Relaxed point defects in SrIn2Te2Se2 (Cccm)

Each is one defect in a periodic cell, named by the atoms that it adds and removes. Nearby atoms may have rearranged, and its site needn't be the most stable one. Unless it was free, the lattice is the bulk crystal's, which may come from another functional.

Hf in place of one Sr atom (HfIn16Se16Sr7Te16, charge -3, atomic moments summing to 0.6 μB), relaxed in r2SCAN+rVV10:
56
Lattice="-6.9838 0 11.3852 -6.9838 0 -11.3852 -6.9838 -11.4945 0" pbc="T T T"
Se -12.482 -8.699 -9.336
Se -8.065 -1.913 -8.955
Hf -14.182 -10.928 -8.606
Sr -10.791 -5.797 -8.616
Te -12.459 -10.802 -6.099
In -6.856 -3.018 -5.972
Te -8.842 -5.007 -5.866
Te -8.547 -0.582 -5.901
In -10.388 -8.941 -5.806
In -10.498 -2.632 -5.808
In -14.094 -8.311 -5.652
Te -11.911 -6.526 -5.638
Se -8.779 -8.764 -3.712
Se -5.294 -2.99 -3.738
Se -12.135 -2.856 -3.687
Se -15.735 -8.799 -3.6
Sr -10.463 -5.453 -2.873
Sr -6.902 -0.052 -2.932
Se -12.342 -8.623 -2.066
Se -8.711 -2.782 -2.091
In -6.931 -8.072 -0.163
Te -15.53 -10.809 -0.062
Te -9.133 -6.387 -0.056
Te -5.43 -5.308 -0.109
In -7.037 -3.072 -0.079
In -17.685 -9.051 0.004
In -10.682 -8.782 -0.016
In -13.979 -8.432 -0.017
Te -12.228 -4.798 -0.013
Te -5.298 -0.851 -0.026
Te -16.028 -6.58 0.051
In -14.059 -2.704 0.114
In -10.387 -2.461 0.051
Te -8.526 -10.536 0.157
Te -12.365 -0.402 0.414
In -3.346 -2.962 0.68
Se -12.339 -8.579 2.02
Se -8.63 -2.923 2.013
Sr -10.6 -5.693 2.809
Sr -7.037 -0.14 2.786
Se -8.726 -8.813 3.559
Se -15.667 -8.726 3.608
Se -5.287 -2.988 3.633
Se -11.885 -2.995 3.665
Te -12.444 -10.919 5.689
In -10.335 -9.132 5.726
In -14.06 -8.559 5.678
Te -11.987 -6.724 5.682
In -6.863 -3.196 5.736
Te -8.764 -5.249 5.758
In -10.46 -2.923 5.803
Te -8.578 -0.897 5.759
Sr -10.568 -5.753 8.586
Sr -7.062 -0.05 8.668
Se -12.236 -8.684 9.267
Se -8.799 -2.697 9.575

Hf in place of one Sr atom (HfIn16Se16Sr7Te16, charge -1, atomic moments summing to 0.6 μB), loosely relaxed in r2SCAN+rVV10:
56
Lattice="-6.9838 0 11.3852 -6.9838 0 -11.3852 -6.9838 -11.4945 0" pbc="T T T"
Se -12.45 -8.754 -9.357
Se -8.084 -1.974 -9.03
Hf -14.124 -11.025 -8.66
Sr -10.752 -5.821 -8.601
Te -12.374 -10.871 -6.124
Te -8.486 -0.712 -5.911
In -10.369 -8.911 -5.832
Te -8.841 -5.005 -5.838
In -6.851 -3.077 -5.848
In -10.516 -2.66 -5.82
In -14.016 -8.559 -5.688
Te -12.08 -6.605 -5.673
Se -15.659 -8.793 -3.683
Se -8.785 -8.724 -3.733
Se -5.308 -2.957 -3.684
Se -12.129 -2.854 -3.712
Sr -10.536 -5.559 -2.875
Sr -6.92 -0.047 -2.912
Se -12.294 -8.637 -2.043
Se -8.8 -2.811 -2.014
Te -15.559 -10.765 -0.053
In -6.907 -8.05 -0.142
In -17.655 -8.967 -0.026
In -10.667 -8.792 0.022
In -13.956 -8.434 -0.005
Te -15.966 -6.54 0.05
Te -9.14 -6.414 -0.027
Te -5.445 -5.305 -0.041
Te -12.266 -4.826 -0.006
In -7.069 -3.08 -0.036
In -14.09 -2.726 0.039
Te -5.383 -0.827 -0.032
Te -8.505 -10.53 0.137
In -10.426 -2.599 0.089
Te -12.294 -0.505 0.281
In -3.378 -2.892 0.614
Se -12.321 -8.601 2.041
Se -8.697 -2.9 2.042
Sr -10.597 -5.623 2.834
Sr -7.02 -0.074 2.793
Se -8.653 -8.86 3.607
Se -15.634 -8.67 3.61
Se -5.287 -2.968 3.628
Se -11.994 -2.966 3.716
Te -12.36 -10.875 5.694
In -10.359 -8.986 5.71
In -14.037 -8.557 5.688
Te -12.014 -6.656 5.7
In -6.875 -3.108 5.724
Te -8.605 -0.848 5.746
Te -8.756 -5.147 5.779
In -10.482 -2.873 5.812
Sr -10.565 -5.675 8.628
Sr -7.054 -0.023 8.638
Se -12.234 -8.633 9.262
Se -8.821 -2.671 9.516

Hf in place of one Sr atom (HfIn16Se16Sr7Te16, charge +1, atomic moments summing to 0.6 μB), loosely relaxed in r2SCAN+rVV10:
56
Lattice="-6.9838 0 11.3852 -6.9838 0 -11.3852 -6.9838 -11.4945 0" pbc="T T T"
Se -8.746 -3.008 -9.361
Se -12.294 -9.132 -9.236
Hf -13.53 -11.493 -8.546
Sr -10.325 -5.624 -8.517
Te -8.516 -0.525 -6.182
Te -12.404 -10.578 -5.914
In -10.384 -8.649 -5.796
In -6.911 -2.837 -5.771
In -10.533 -2.5 -5.849
In -14.072 -8.235 -5.714
Te -12.093 -6.337 -5.713
Te -8.832 -4.802 -5.673
Se -15.694 -8.524 -3.679
Se -8.799 -8.548 -3.695
Se -12.14 -2.694 -3.743
Se -5.287 -2.672 -3.726
Sr -13.946 -11.443 -2.965
Sr -10.373 -5.745 -2.845
Se -12.135 -8.805 -1.95
Se -8.789 -2.955 -1.995
Te -5.362 -0.873 -0.075
Te -15.572 -10.926 -0.016
In -17.576 -9.052 0.013
In -13.878 -8.604 -0.003
Te -15.922 -6.726 0.029
Te -8.84 -6.687 -0.015
Te -12.089 -5.157 0.02
Te -5.14 -5.137 -0.009
In -14.074 -3.265 0.029
In -7.072 -3.142 -0.017
In -3.422 -2.83 -0.002
In -6.913 -8.648 0.068
In -10.383 -2.842 0.101
In -10.535 -8.996 0.165
Te -12.407 -0.916 0.219
Te -8.511 -10.967 0.488
Se -12.285 -8.7 2.084
Se -8.675 -3.034 2.057
Sr -13.838 -11.486 2.848
Sr -10.329 -5.864 2.829
Se -12.284 -2.359 3.542
Se -15.648 -8.457 3.642
Se -5.29 -2.783 3.609
Se -8.742 -8.473 3.673
In -10.406 -8.653 5.694
In -14.055 -8.358 5.723
Te -12.131 -6.355 5.709
Te -8.927 -4.769 5.667
In -6.893 -2.884 5.687
In -10.588 -2.449 5.682
Te -8.591 -0.568 5.711
Te -12.335 -10.62 5.772
Sr -10.369 -5.747 8.54
Sr -6.96 -0.056 8.661
Se -12.265 -8.826 9.413
Se -8.706 -2.97 9.373

Hf in place of one Sr atom (HfIn16Se16Sr7Te16, charge +2), loosely relaxed in HSE06:
56
Lattice="-6.9838 0 11.3852 -6.9838 0 -11.3852 -6.9838 -11.4945 0" pbc="T T T"
Se -8.779 -3.036 -9.389
Se -12.268 -9.18 -9.24
Hf -13.529 -11.441 -8.527
Sr -10.345 -5.637 -8.539
Te -8.559 -0.474 -6.2
Te -12.419 -10.563 -5.916
In -10.53 -2.511 -5.886
In -10.379 -8.636 -5.785
In -6.937 -2.765 -5.795
In -14.069 -8.204 -5.678
Te -12.063 -6.337 -5.692
Te -8.802 -4.767 -5.724
Se -12.126 -2.678 -3.799
Se -5.318 -2.63 -3.789
Se -15.699 -8.524 -3.679
Se -8.801 -8.538 -3.711
Sr -13.973 -11.433 -2.941
Sr -10.335 -5.722 -2.847
Se -8.819 -2.929 -1.975
Se -12.126 -8.827 -1.906
Te -5.143 -5.134 -0.054
Te -5.374 -0.895 -0.088
Te -15.537 -10.925 0.015
In -17.548 -9.08 -0.015
In -13.879 -8.593 0.018
Te -15.945 -6.752 0.021
Te -8.814 -6.739 0.01
Te -12.049 -5.13 0.019
In -14.088 -3.292 0.048
In -7.08 -3.157 -0.03
In -3.437 -2.847 -0.022
In -6.94 -8.73 0.091
In -10.388 -2.819 0.117
In -10.546 -8.99 0.188
Te -12.45 -0.914 0.248
Te -8.567 -11.012 0.536
Se -8.682 -3.054 2.035
Se -12.28 -8.691 2.089
Sr -13.786 -11.491 2.849
Sr -10.312 -5.905 2.833
Se -5.282 -2.79 3.601
Se -12.275 -2.246 3.555
Se -8.703 -8.505 3.707
Se -15.666 -8.436 3.667
Te -8.942 -4.744 5.646
In -10.402 -8.673 5.696
In -14.049 -8.344 5.725
Te -12.104 -6.375 5.714
In -6.893 -2.886 5.658
In -10.561 -2.416 5.69
Te -8.56 -0.559 5.688
Te -12.346 -10.611 5.781
Sr -10.33 -5.727 8.524
Sr -6.98 -0.105 8.641
Se -8.69 -2.975 9.386
Se -12.312 -8.904 9.47

Hf in place of one Sr atom (HfIn16Se16Sr7Te16, charge +1, atomic moments summing to 0.7 μB), relaxed in HSE06:
56
Lattice="-6.9838 0 11.3852 -6.9838 0 -11.3852 -6.9838 -11.4945 0" pbc="T T T"
Se -8.757 -3.013 -9.382
Se -12.289 -9.136 -9.275
Sr -10.329 -5.629 -8.523
Hf -6.562 0.001 -8.544
Te -8.507 -0.528 -6.158
Te -12.408 -10.589 -5.931
In -10.525 -2.486 -5.855
In -10.392 -8.665 -5.798
In -6.916 -2.847 -5.776
In -14.07 -8.241 -5.718
Te -12.076 -6.355 -5.701
Te -8.848 -4.792 -5.68
Se -12.135 -2.676 -3.773
Se -5.29 -2.67 -3.754
Se -15.694 -8.526 -3.698
Se -8.806 -8.542 -3.718
Sr -13.945 -11.447 -2.968
Sr -10.374 -5.749 -2.846
Se -8.795 -2.961 -1.975
Se -12.126 -8.824 -1.921
Te -5.375 -0.884 -0.073
Te -15.544 -10.913 -0.018
In -17.564 -9.065 0.014
In -13.879 -8.589 -0.002
Te -15.934 -6.738 0.026
Te -8.859 -6.701 -0.007
Te -12.07 -5.135 0.011
Te -5.126 -5.118 -0.016
In -14.074 -3.261 0.033
In -7.072 -3.154 -0.018
In -3.423 -2.819 -0.007
In -6.916 -8.635 0.073
In -10.39 -2.823 0.098
In -10.529 -9.01 0.174
Te -12.415 -0.909 0.234
Te -8.498 -10.955 0.463
Se -8.682 -3.038 2.034
Se -12.284 -8.705 2.066
Sr -13.836 -11.485 2.849
Sr -10.332 -5.855 2.836
Se -5.287 -2.778 3.63
Se -12.278 -2.357 3.582
Se -8.752 -8.468 3.694
Se -15.654 -8.45 3.664
In -10.41 -8.663 5.695
In -14.053 -8.347 5.724
Te -12.121 -6.368 5.718
Te -8.941 -4.762 5.671
In -6.897 -2.897 5.685
In -10.575 -2.438 5.684
Te -8.568 -0.576 5.714
Te -12.347 -10.612 5.768
Sr -10.37 -5.749 8.541
Sr -6.96 -0.055 8.66
Se -12.268 -8.83 9.441
Se -8.704 -2.97 9.39

Hf in place of one Sr atom (HfIn16Se16Sr7Te16), relaxed in HSE06:
56
Lattice="-6.9838 0 11.3852 -6.9838 0 -11.3852 -6.9838 -11.4945 0" pbc="T T T"
Se -12.38 -8.635 -9.352
Se -8.928 -3.002 -9.339
Hf -13.99 -10.544 -8.557
Sr -10.44 -5.653 -8.568
Te -8.432 -0.606 -6.238
Te -12.333 -10.708 -6.093
In -6.848 -3.002 -5.915
In -10.501 -2.542 -5.865
In -10.312 -8.791 -5.821
Te -12.012 -6.491 -5.709
Te -8.825 -4.897 -5.707
In -13.97 -8.395 -5.627
Se -5.32 -2.854 -3.773
Se -15.592 -8.777 -3.672
Se -8.763 -8.656 -3.713
Se -12.092 -2.783 -3.734
Sr -6.98 -0.092 -3.012
Sr -10.478 -5.6 -2.847
Se -12.231 -8.645 -2.001
Se -8.834 -2.78 -1.989
Te -15.538 -10.869 -0.075
In -6.991 -8.352 -0.105
Te -5.2 -5.045 -0.064
In -7.111 -3.043 -0.056
Te -5.381 -0.779 -0.084
In -17.599 -9.022 -0.036
In -13.955 -8.497 -0.048
Te -15.984 -6.632 -0.032
Te -8.955 -6.448 0.001
Te -12.112 -4.875 0.004
In -3.47 -2.766 -0.031
In -10.652 -8.776 0.093
In -14.098 -2.996 0.22
In -10.429 -2.49 0.163
Te -8.604 -10.686 0.37
Te -12.537 -0.581 0.554
Se -12.374 -8.577 2.034
Se -8.632 -2.895 2.05
Sr -6.988 -0.068 2.839
Sr -10.543 -5.657 2.853
Se -15.58 -8.587 3.633
Se -8.601 -8.635 3.634
Se -5.315 -2.89 3.65
Se -12.016 -2.993 3.652
In -10.342 -9 5.739
In -14.008 -8.495 5.724
Te -11.983 -6.632 5.72
In -6.863 -3.037 5.742
In -10.487 -2.788 5.732
Te -12.405 -10.843 5.755
Te -8.752 -5.064 5.752
Te -8.595 -0.781 5.786
Sr -10.479 -5.688 8.538
Sr -6.984 -0.072 8.709
Se -12.314 -8.757 9.352
Se -8.647 -2.831 9.462

Hf in place of one Sr atom (HfIn16Se16Sr7Te16, charge -1, atomic moments summing to 0.6 μB), relaxed in HSE06:
56
Lattice="-6.9838 0 11.3852 -6.9838 0 -11.3852 -6.9838 -11.4945 0" pbc="T T T"
Se -12.434 -8.753 -9.398
Se -8.057 -1.964 -9.032
Hf -14.097 -11.035 -8.689
Sr -10.787 -5.799 -8.615
Te -12.385 -10.844 -6.133
In -10.37 -8.919 -5.851
In -6.852 -3.081 -5.863
Te -8.493 -0.738 -5.888
Te -8.859 -4.989 -5.842
In -10.506 -2.659 -5.814
In -14.016 -8.545 -5.686
Te -12.062 -6.616 -5.677
Se -8.791 -8.741 -3.764
Se -15.667 -8.789 -3.705
Se -5.311 -2.951 -3.712
Se -12.109 -2.849 -3.729
Sr -10.54 -5.556 -2.875
Sr -6.948 -0.063 -2.898
Se -12.305 -8.657 -2.018
Se -8.82 -2.808 -1.988
In -6.908 -8.039 -0.143
Te -5.475 -5.33 -0.059
Te -15.581 -10.745 -0.047
In -17.659 -8.951 -0.037
In -10.67 -8.826 0.026
In -13.968 -8.428 -0.004
Te -15.998 -6.557 0.049
Te -9.157 -6.446 -0.033
Te -12.233 -4.801 0.003
In -7.076 -3.094 -0.035
Te -5.419 -0.843 -0.028
In -14.071 -2.717 0.056
In -10.43 -2.582 0.098
Te -8.48 -10.513 0.154
Te -12.288 -0.494 0.275
In -3.376 -2.9 0.635
Se -12.33 -8.607 2.024
Se -8.704 -2.902 2.029
Sr -10.596 -5.63 2.835
Sr -7.022 -0.075 2.79
Se -8.635 -8.863 3.631
Se -15.622 -8.68 3.622
Se -11.983 -2.972 3.726
Se -5.279 -2.959 3.656
Te -12.363 -10.86 5.695
In -10.354 -8.99 5.696
In -14.032 -8.549 5.687
Te -11.998 -6.672 5.699
In -6.866 -3.117 5.735
Te -8.581 -0.861 5.748
Te -8.758 -5.131 5.783
In -10.476 -2.859 5.808
Sr -10.567 -5.654 8.627
Sr -7.049 -0.029 8.649
Se -12.243 -8.633 9.278
Se -8.792 -2.659 9.542

Hf in place of one Sr atom (HfIn16Se16Sr7Te16, charge -2), relaxed in HSE06:
56
Lattice="-6.9838 0 11.3852 -6.9838 0 -11.3852 -6.9838 -11.4945 0" pbc="T T T"
Se -12.446 -8.769 -9.377
Se -8.047 -1.951 -9.023
Hf -14.097 -11.017 -8.642
Sr -10.776 -5.783 -8.595
Te -12.415 -10.833 -6.138
Te -8.482 -0.66 -5.971
In -6.883 -3.052 -5.889
In -10.339 -8.954 -5.826
Te -8.866 -4.987 -5.822
In -10.533 -2.604 -5.764
In -14.01 -8.49 -5.708
Te -12.023 -6.594 -5.675
Se -15.643 -8.779 -3.707
Se -8.745 -8.719 -3.726
Se -12.189 -2.871 -3.683
Se -5.328 -2.948 -3.728
Sr -10.538 -5.535 -2.88
Sr -6.944 -0.052 -2.93
Se -12.353 -8.643 -2.046
Se -8.793 -2.804 -2.021
In -6.92 -8.06 -0.154
Te -15.563 -10.775 -0.05
Te -9.153 -6.417 -0.058
Te -5.46 -5.339 -0.064
In -7.067 -3.106 -0.056
In -17.664 -8.996 -0.012
In -10.672 -8.821 -0.02
In -13.978 -8.437 -0.003
Te -12.222 -4.802 0.006
Te -5.39 -0.864 -0.044
Te -16.018 -6.576 0.054
In -14.059 -2.727 0.068
In -10.409 -2.543 0.089
Te -8.474 -10.525 0.194
Te -12.312 -0.473 0.333
In -3.371 -2.915 0.658
Se -12.33 -8.612 2.008
Se -8.667 -2.91 2.024
Sr -10.594 -5.628 2.82
Sr -7.002 -0.093 2.788
Se -8.634 -8.854 3.595
Se -15.6 -8.68 3.615
Se -11.985 -2.97 3.717
Se -5.309 -2.963 3.666
Te -12.402 -10.881 5.703
In -10.339 -9.052 5.693
In -14.028 -8.526 5.687
Te -11.967 -6.691 5.687
In -6.891 -3.128 5.736
Te -8.786 -5.148 5.778
In -10.488 -2.853 5.806
Te -8.592 -0.848 5.754
Sr -10.573 -5.693 8.616
Sr -7.057 -0.036 8.664
Se -12.218 -8.662 9.281
Se -8.802 -2.673 9.566

Hf in place of one Sr atom (HfIn16Se16Sr7Te16, charge -3, atomic moments summing to 0.6 μB), relaxed in HSE06:
56
Lattice="-6.9838 0 11.3852 -6.9838 0 -11.3852 -6.9838 -11.4945 0" pbc="T T T"
Se -12.478 -8.711 -9.356
Se -8.053 -1.899 -8.96
Hf -14.167 -10.934 -8.61
Sr -10.806 -5.787 -8.615
Te -12.482 -10.765 -6.106
In -6.858 -3.027 -5.979
Te -8.863 -4.985 -5.864
Te -8.538 -0.596 -5.912
In -10.388 -8.938 -5.823
In -10.495 -2.619 -5.805
In -14.099 -8.281 -5.649
Te -11.887 -6.518 -5.642
Se -5.298 -2.985 -3.762
Se -8.777 -8.772 -3.738
Se -12.133 -2.851 -3.707
Se -15.755 -8.797 -3.613
Sr -10.463 -5.444 -2.877
Sr -6.922 -0.058 -2.934
Se -8.726 -2.78 -2.072
Se -12.358 -8.642 -2.045
In -6.933 -8.067 -0.154
Te -15.54 -10.807 -0.056
Te -9.14 -6.405 -0.065
Te -5.443 -5.33 -0.116
In -7.041 -3.095 -0.084
In -17.69 -9.063 0.005
In -10.684 -8.803 -0.018
In -13.993 -8.434 -0.014
Te -12.187 -4.766 -0.002
Te -5.336 -0.868 -0.032
Te -16.06 -6.61 0.056
In -14.035 -2.699 0.134
In -10.378 -2.439 0.062
Te -8.507 -10.522 0.177
Te -12.366 -0.397 0.424
In -3.344 -2.952 0.673
Se -12.345 -8.581 2
Se -8.623 -2.927 2.001
Sr -10.601 -5.692 2.808
Sr -7.029 -0.148 2.784
Se -8.72 -8.845 3.568
Se -15.647 -8.73 3.617
Se -11.885 -2.998 3.677
Se -5.289 -2.981 3.655
Te -12.442 -10.907 5.692
In -10.333 -9.135 5.716
In -14.054 -8.552 5.677
Te -11.973 -6.741 5.672
In -6.865 -3.199 5.74
Te -8.774 -5.229 5.759
In -10.459 -2.903 5.801
Te -8.554 -0.903 5.764
Sr -10.57 -5.785 8.579
Sr -7.055 -0.049 8.678
Se -12.246 -8.694 9.29
Se -8.759 -2.677 9.601

Hf in place of one Sr atom (HfIn16Se16Sr7Te16, charge -4), relaxed in HSE06:
56
Lattice="-6.9838 0 11.3852 -6.9838 0 -11.3852 -6.9838 -11.4945 0" pbc="T T T"
Se -12.615 -8.626 -9.273
Se -8.061 -1.836 -8.867
Sr -10.803 -5.797 -8.647
Hf -14.291 -10.81 -8.511
Te -12.472 -10.761 -6.108
In -6.785 -2.936 -6.12
Te -8.759 -4.887 -5.965
In -10.438 -2.601 -5.885
In -10.476 -8.856 -5.841
Te -8.563 -0.538 -5.829
Te -11.716 -6.371 -5.607
In -14.177 -8.091 -5.455
Se -8.81 -8.806 -3.793
Se -5.304 -2.951 -3.822
Se -12.035 -2.778 -3.758
Se -16.081 -8.847 -3.467
Sr -10.321 -5.272 -2.894
Sr -6.824 -0.159 -2.925
Se -8.501 -2.832 -2.201
Se -12.406 -8.721 -2.069
Te -5.439 -5.39 -0.168
Te -15.518 -10.951 -0.109
In -6.988 -8.114 -0.117
Te -9.169 -6.45 -0.103
In -6.987 -3.126 -0.104
In -10.755 -8.813 -0.037
In -14.058 -8.533 -0.043
Te -16.141 -6.752 0.047
Te -12.145 -4.716 -0.013
In -10.281 -2.214 -0.047
Te -5.205 -0.962 -0.022
In -17.773 -9.271 0.08
Te -8.62 -10.534 0.185
In -13.929 -2.633 0.252
In -3.232 -3.081 0.618
Te -12.475 -0.259 0.698
Se -12.401 -8.593 1.968
Se -8.544 -2.995 1.979
Sr -7.011 -0.256 2.738
Sr -10.533 -5.678 2.774
Se -8.899 -8.797 3.547
Se -15.727 -8.759 3.592
Se -11.745 -2.966 3.635
Se -5.269 -2.98 3.65
In -14.103 -8.6 5.621
Te -12.098 -6.691 5.604
Te -12.43 -10.883 5.651
In -10.394 -9.04 5.714
Te -8.772 -5.219 5.815
In -6.827 -3.215 5.757
In -10.422 -2.882 5.824
Te -8.497 -0.916 5.785
Sr -10.637 -6.117 8.544
Sr -7.04 -0.029 8.719
Se -12.357 -8.799 9.342
Se -8.588 -2.633 9.654

Mo in place of one In atom (In15MoSe16Sr8Te16, charge +3), loosely relaxed in r2SCAN+rVV10:
56
Lattice="-6.9838 0 11.3852 -6.9838 0 -11.3852 -6.9838 -11.4945 0" pbc="T T T"
Se -12.602 -8.639 -9.487
Se -8.708 -2.803 -9.4
Sr -10.282 -5.454 -8.473
Sr -7.006 -0.217 -8.468
Te -12.129 -6.492 -5.868
Te -12.298 -10.7 -5.827
In -10.37 -8.722 -5.795
In -14.065 -8.467 -5.765
Te -8.792 -4.973 -5.593
In -6.881 -2.992 -5.609
In -10.543 -2.716 -5.617
Te -8.634 -0.733 -5.64
Se -8.832 -8.652 -3.67
Se -12.289 -2.93 -3.681
Se -5.141 -2.779 -3.668
Se -15.624 -8.566 -3.647
Sr -13.908 -11.463 -2.918
Sr -10.622 -5.751 -2.94
Se -12.201 -8.589 -2.017
Se -8.712 -2.997 -2.021
Te -15.639 -10.776 -0.012
Te -8.557 -10.791 -0.014
In -10.617 -8.909 -0.005
In -17.598 -8.829 -0.005
Mo -6.983 -8.664 -0.013
In -13.918 -8.474 -0.002
Te -8.568 -6.656 -0.009
Te -15.93 -6.552 0.006
Te -12.085 -5.036 0.007
Te -5.079 -5.006 -0.006
In -7.056 -3.062 -0.005
In -13.997 -3.042 0
In -10.341 -2.752 -0.004
In -3.433 -2.704 -0.011
Te -12.269 -0.756 -0.009
Te -5.377 -0.73 -0.012
Se -12.2 -8.588 2.009
Se -8.708 -2.974 2.015
Sr -13.906 -11.481 2.895
Sr -10.612 -5.756 2.944
Se -15.614 -8.529 3.64
Se -8.823 -8.627 3.658
Se -12.278 -2.931 3.67
Se -5.133 -2.78 3.658
Te -8.789 -4.971 5.595
In -6.881 -2.989 5.591
In -10.543 -2.713 5.615
Te -8.634 -0.732 5.625
Te -12.299 -10.702 5.784
In -10.371 -8.722 5.774
In -14.065 -8.468 5.764
Te -12.126 -6.492 5.883
Sr -6.999 -0.21 8.447
Sr -10.273 -5.461 8.475
Se -8.695 -2.814 9.389
Se -12.585 -8.629 9.469

Mo in place of one In atom (In15MoSe16Sr8Te16, charge +1, atomic moments summing to 1.7 μB), loosely relaxed in r2SCAN+rVV10:
56
Lattice="-6.9838 0 11.3852 -6.9838 0 -11.3852 -6.9838 -11.4945 0" pbc="T T T"
Se -12.396 -8.629 -9.438
Se -8.724 -2.826 -9.388
Sr -10.382 -5.56 -8.509
Sr -6.99 -0.107 -8.521
Te -12.329 -10.711 -5.752
In -10.392 -8.744 -5.76
Te -12.12 -6.482 -5.763
In -14.065 -8.448 -5.716
In -6.887 -3.001 -5.653
Te -8.627 -0.74 -5.662
Te -8.814 -4.975 -5.644
In -10.555 -2.712 -5.628
Se -8.793 -8.64 -3.69
Se -12.274 -2.901 -3.671
Se -5.181 -2.819 -3.678
Se -15.684 -8.575 -3.648
Sr -13.939 -11.464 -2.871
Sr -10.483 -5.814 -2.867
Se -12.228 -8.656 -2.021
Se -8.727 -2.966 -2.027
Te -15.669 -10.761 -0.01
Te -8.49 -10.652 -0.005
In -17.575 -8.765 -0.009
In -10.579 -8.817 -0.002
In -13.914 -8.5 -0.008
Mo -6.853 -8.502 -0.011
Te -8.731 -6.601 -0.002
Te -15.86 -6.521 -0.001
Te -12.12 -5.078 -0.009
Te -5.102 -5.009 -0.007
In -14.023 -3.064 -0.005
In -7.078 -3.075 -0.001
In -10.38 -2.809 -0.008
In -3.422 -2.708 -0.012
Te -12.289 -0.815 -0.006
Te -5.383 -0.767 -0.003
Se -12.235 -8.652 2.012
Se -8.733 -2.962 2.018
Sr -13.942 -11.448 2.859
Sr -10.485 -5.806 2.859
Se -15.674 -8.567 3.642
Se -8.782 -8.631 3.683
Se -12.261 -2.892 3.659
Se -5.168 -2.81 3.67
Te -8.816 -4.971 5.635
In -6.888 -2.998 5.633
In -10.555 -2.709 5.629
Te -12.331 -10.713 5.741
In -10.392 -8.748 5.744
In -14.066 -8.451 5.719
Te -8.628 -0.737 5.652
Te -12.12 -6.486 5.754
Sr -10.382 -5.576 8.499
Sr -6.99 -0.111 8.512
Se -12.392 -8.623 9.417
Se -8.718 -2.833 9.371

Mo in place of one In atom (In15MoSe16Sr8Te16, charge -1, atomic moments summing to 1.9 μB), loosely relaxed in r2SCAN+rVV10:
56
Lattice="-6.9838 0 11.3852 -6.9838 0 -11.3852 -6.9838 -11.4945 0" pbc="T T T"
Se -12.166 -8.649 -9.44
Se -8.696 -2.811 -9.346
Sr -13.976 -11.464 -8.585
Sr -10.486 -5.792 -8.584
Te -12.336 -10.731 -5.737
In -10.402 -8.755 -5.727
In -14.07 -8.466 -5.684
Te -12.142 -6.489 -5.715
Te -8.857 -4.997 -5.721
In -6.918 -3.026 -5.712
In -10.574 -2.717 -5.699
Te -8.632 -0.747 -5.698
Se -15.72 -8.625 -3.66
Se -8.764 -8.611 -3.688
Se -12.24 -2.869 -3.684
Se -5.264 -2.883 -3.675
Sr -6.925 -0.037 -2.854
Sr -10.487 -5.757 -2.834
Se -12.247 -8.709 -2.051
Se -8.766 -2.915 -2.036
Te -15.502 -10.837 -0.01
Te -8.232 -10.245 -0.006
In -17.466 -8.899 -0.014
In -10.572 -8.813 0.007
In -13.871 -8.511 -0.009
Mo -6.641 -7.927 -0.012
Te -15.803 -6.528 -0.002
Te -8.945 -6.49 0.014
Te -5.355 -5.266 -0.007
Te -12.225 -5.01 -0.017
In -7.118 -3.132 0.001
In -14.062 -2.964 -0.012
In -3.416 -2.881 -0.003
In -10.431 -2.787 -0.009
Te -5.362 -0.881 -0.005
Te -12.278 -0.738 -0.005
Se -12.267 -8.704 2.049
Se -8.776 -2.907 2.027
Sr -10.514 -5.742 2.829
Sr -6.932 -0.024 2.841
Se -15.706 -8.621 3.651
Se -8.757 -8.6 3.684
Se -12.225 -2.861 3.674
Se -5.254 -2.874 3.661
Te -12.335 -10.733 5.724
In -10.404 -8.754 5.709
In -14.071 -8.469 5.686
Te -12.145 -6.49 5.716
Te -8.855 -4.997 5.701
In -6.918 -3.025 5.689
In -10.571 -2.718 5.699
Te -8.631 -0.745 5.688
Sr -13.975 -11.467 8.575
Sr -10.474 -5.792 8.575
Se -8.703 -2.806 9.332
Se -12.164 -8.65 9.413

Mo in place of one In atom (In15MoSe16Sr8Te16, atomic moments summing to 2.5 μB), loosely relaxed in r2SCAN+rVV10:
56
Lattice="-6.9838 0 11.3852 -6.9838 0 -11.3852 -6.9838 -11.4945 0" pbc="T T T"
Se -12.204 -8.623 -9.469
Se -8.768 -2.868 -9.373
Sr -13.976 -11.474 -8.562
Sr -10.443 -5.784 -8.551
Te -12.331 -10.726 -5.742
In -10.395 -8.756 -5.721
In -14.066 -8.465 -5.695
Te -12.131 -6.497 -5.722
Te -8.851 -4.994 -5.697
In -6.918 -3.022 -5.702
In -10.577 -2.725 -5.686
Te -8.64 -0.751 -5.706
Se -15.708 -8.63 -3.661
Se -8.762 -8.616 -3.685
Se -12.254 -2.875 -3.676
Se -5.258 -2.875 -3.678
Sr -10.506 -5.748 -2.853
Sr -6.946 -0.036 -2.879
Se -12.194 -8.701 -2.029
Se -8.778 -2.916 -2.038
Te -15.506 -10.83 -0.007
Te -8.229 -10.294 -0.014
In -17.452 -8.876 -0.006
In -10.532 -8.799 0.001
In -13.85 -8.512 -0.008
Mo -6.681 -7.932 -0.017
Te -15.791 -6.54 -0.004
Te -8.96 -6.409 0.006
Te -5.26 -5.172 -0.004
Te -12.188 -5.028 -0.008
In -7.152 -3.15 0.001
In -14.07 -3.018 -0.007
In -10.436 -2.787 -0.005
In -3.429 -2.798 -0.007
Te -5.391 -0.895 -0.004
Te -12.319 -0.78 -0.004
Se -12.203 -8.699 2.023
Se -8.784 -2.912 2.034
Sr -10.516 -5.738 2.848
Sr -6.944 -0.025 2.866
Se -15.699 -8.621 3.654
Se -8.753 -8.603 3.678
Se -12.242 -2.862 3.664
Se -5.244 -2.873 3.667
Te -12.329 -10.726 5.727
In -10.395 -8.753 5.706
In -14.066 -8.467 5.695
Te -12.136 -6.494 5.716
Te -8.856 -4.993 5.685
In -6.917 -3.026 5.679
In -10.577 -2.721 5.686
Te -8.636 -0.752 5.694
Sr -13.968 -11.482 8.548
Sr -10.447 -5.797 8.543
Se -12.188 -8.626 9.442
Se -8.768 -2.868 9.361
